Relaxed surfaces of ZnCoS2 (Pmc21)

Miller indices refer to the conventional cell with roughly a = 3.8 Å, b = 6.5 Å, c = 6.2 Å. A slab's termination, or an adsorbate's site, needn't be the most stable one. Unless it was free, the lattice is the bulk crystal's, which may come from another functional.

A (010) slab (8 Co, 16 S and 8 Zn atoms), relaxed in r2SCAN:
32
Lattice="6.1875 0 0 0 7.5143 0 0 0 24.856" pbc="T T F"
S 3.776 0 6.901
S 3.776 3.757 6.901
Zn 5.89 0 7.536
Zn 5.89 3.757 7.536
Co 3.168 1.879 8.016
Co 3.168 5.636 8.016
S 0.857 1.879 8.119
S 0.857 5.636 8.119
S 3.954 1.879 10.194
S 3.954 5.636 10.194
Co 0.06 1.879 10.284
Co 0.06 5.636 10.284
S 0.807 0 11.333
Zn 3.15 0 11.306
S 0.807 3.757 11.333
Zn 3.15 3.757 11.306
Zn 0.057 0 13.55
S 3.9 0 13.523
Zn 0.057 3.757 13.55
S 3.9 3.757 13.523
Co 3.154 1.879 14.572
Co 3.154 5.636 14.572
S 0.861 1.879 14.662
S 0.861 5.636 14.662
S 3.951 1.879 16.737
S 3.951 5.636 16.737
Co 0.074 1.879 16.84
Co 0.074 5.636 16.84
Zn 2.797 0 17.32
Zn 2.797 3.757 17.32
S 0.683 0 17.955
S 0.683 3.757 17.955

A (100) slab (8 Co, 16 S and 8 Zn atoms), relaxed in r2SCAN with the first 16 atoms held:
32
Lattice="6.1875 0 0 0 6.511 0 0 0 27.17" pbc="T T F"
Co 0.006 1.08 10.767
S 3.903 1.056 10.767
Co 3.099 5.431 10.767
S 0.809 5.455 10.767
S 0.747 2.139 12.646
Zn 3.085 2.162 12.646
Zn 6.179 4.348 12.646
S 3.84 4.372 12.646
Co 0.006 1.08 14.524
S 3.903 1.056 14.524
Co 3.099 5.431 14.524
S 0.809 5.455 14.524
S 0.747 2.139 16.403
Zn 3.085 2.162 16.403
Zn 6.179 4.348 16.403
S 3.84 4.372 16.403
S 3.887 1.16 6.872
S 0.795 5.354 6.871
Co 6.026 0.781 7.36
Co 2.933 5.731 7.362
Zn 3.136 2.135 8.817
Zn 0.042 4.378 8.816
S 0.768 2.141 8.902
S 3.863 4.372 8.904
Co 0.006 1.085 18.312
S 3.892 1.06 18.299
Co 3.1 5.426 18.312
S 0.799 5.451 18.299
Zn 2.827 2.5 19.737
Zn 5.921 4.01 19.737
S 0.696 2.052 20.252
S 3.79 4.458 20.252

A (120) slab (12 Co, 24 S and 12 Zn atoms), relaxed in r2SCAN:
48
Lattice="6.1875 0 0 0 9.9427 0 0 0 27.9538" pbc="T T F"
S 0.774 7.894 6.885
S 3.816 5.568 7.367
Co 2.876 7.574 7.479
Zn 5.949 6.124 7.813
S 0.72 1.42 8.067
Co 0.085 9.245 8.582
S 3.949 9.209 8.631
Zn 2.836 1.259 8.693
Co 3.128 4.974 9.43
S 0.83 4.971 9.487
Zn 0.035 2.772 9.786
S 3.875 2.866 9.919
S 0.791 8.497 10.652
Zn 3.137 8.506 10.73
Co 0.053 6.381 11.114
S 3.943 6.357 11.077
S 0.843 2.157 11.916
Co 3.134 2.142 11.957
Zn 0.041 0.009 12.32
S 3.885 0.029 12.38
S 0.792 5.661 13.139
Zn 3.13 5.677 13.151
Co 0.048 3.545 13.543
S 3.946 3.537 13.561
Co 3.142 9.246 14.411
S 0.852 9.255 14.393
Zn 0.036 7.114 14.803
S 3.886 7.13 14.815
S 0.791 2.82 15.573
Zn 3.134 2.84 15.634
Co 0.04 0.706 15.997
S 3.936 0.692 16.037
Co 3.146 6.41 16.84
S 0.85 6.434 16.877
Zn 0.043 4.285 17.224
S 3.885 4.294 17.302
S 0.782 9.925 18.035
Zn 3.129 0.076 18.167
Co 0.034 7.817 18.524
S 3.924 7.82 18.467
Zn 5.93 1.59 19.261
S 0.855 3.582 19.322
Co 3.179 3.546 19.372
S 3.813 1.428 19.887
Zn 2.856 6.667 20.141
Co 5.969 5.217 20.475
S 0.723 7.223 20.586
S 3.867 4.897 21.069

A (110) slab (16 Co, 32 S and 16 Zn atoms), relaxed in r2SCAN:
64
Lattice="6.1875 0 0 0 15.0345 0 0 0 24.8991" pbc="T T F"
S 0.738 0.033 6.873
S 0.705 3.713 6.884
S 0.738 7.55 6.873
S 0.705 11.23 6.884
Co 2.843 0.014 7.445
Co 2.843 7.531 7.445
Zn 2.816 3.749 7.521
Zn 2.816 11.266 7.521
Co 0.081 1.855 8.042
Zn 0.086 5.64 7.995
Co 0.081 9.372 8.042
Zn 0.086 13.157 7.995
S 3.951 1.86 8.107
S 3.886 5.663 8.146
S 3.951 9.377 8.107
S 3.886 13.181 8.146
S 0.792 1.842 10.235
S 0.845 5.668 10.25
S 0.792 9.36 10.235
S 0.845 13.185 10.25
Zn 3.134 1.87 10.319
Co 3.135 5.653 10.316
Zn 3.134 9.388 10.319
Co 3.135 13.17 10.316
Zn 0.045 3.767 11.328
Co 0.06 7.509 11.343
Zn 0.045 11.284 11.328
Co 0.06 15.026 11.343
S 3.89 3.794 11.4
S 3.954 7.493 11.381
S 3.89 11.311 11.4
S 3.954 15.01 11.381
S 0.86 3.786 13.518
S 0.796 7.485 13.5
S 0.86 11.303 13.518
S 0.796 15.002 13.5
Co 3.154 3.77 13.556
Zn 3.139 7.512 13.571
Co 3.154 11.287 13.556
Zn 3.139 15.029 13.571
Zn 0.04 1.891 14.58
Co 0.041 5.626 14.583
S 3.939 5.611 14.649
Zn 0.04 9.408 14.58
Co 0.041 13.143 14.583
S 3.939 13.128 14.649
S 3.886 1.919 14.664
S 3.886 9.436 14.664
S 0.857 1.902 16.792
S 0.793 5.615 16.753
S 0.857 9.419 16.792
S 0.793 13.133 16.753
Co 3.175 1.907 16.857
Zn 3.179 5.639 16.904
Co 3.175 9.424 16.857
Zn 3.179 13.156 16.904
Zn 5.91 0.013 17.378
Zn 5.91 7.53 17.378
Co 5.937 3.748 17.454
Co 5.937 11.265 17.454
S 3.799 0.049 18.015
S 3.831 3.729 18.026
S 3.799 7.566 18.015
S 3.831 11.246 18.026
